Relaxed structures from a DFT study of a free-standing (001) film of 2 cation layers cut from polar orthorhombic (Pca21) HfO2; polar axis c, bare, faces named by its polarization as cut

They can include metastable forms, forms that only their symmetry keeps from distorting, and reference structures, such as a clean host or a free molecule. Many lattices were held, and may come from another functional. Learned potentials proposed many of the starting structures, and made any amorphous part.

A film (4 Hf and 8 O atoms), relaxed in r2SCAN+rVV10:
12
Lattice="5.0147 0 0 0 5.2247 0 0 0 18.3" pbc="T T F"
O 4.657 1.232 7.016
O 0.364 3.844 7.016
Hf 0.892 0.173 8.07
Hf 4.13 2.785 8.07
O 2.423 1.565 8.715
O 2.599 4.178 8.715
O 4.93 1.563 9.587
O 0.092 4.175 9.586
Hf 3.4 0.17 10.232
Hf 1.622 2.783 10.233
O 2.145 1.225 11.284
O 2.878 3.837 11.284

A film (4 Hf and 8 O atoms), relaxed in r2SCAN+rVV10:
12
Lattice="5.0147 0 0 0 5.2247 0 0 0 18.5" pbc="T T F"
O 2.205 0.935 7.013
O 4.712 3.547 7.013
Hf 3.415 2.224 7.873
Hf 0.908 4.837 7.873
O 4.862 1.112 8.685
O 2.355 3.724 8.685
O 2.678 1.518 9.815
O 0.17 4.131 9.815
Hf 4.124 0.406 10.627
Hf 1.617 3.018 10.627
O 0.32 1.695 11.487
O 2.827 4.308 11.487
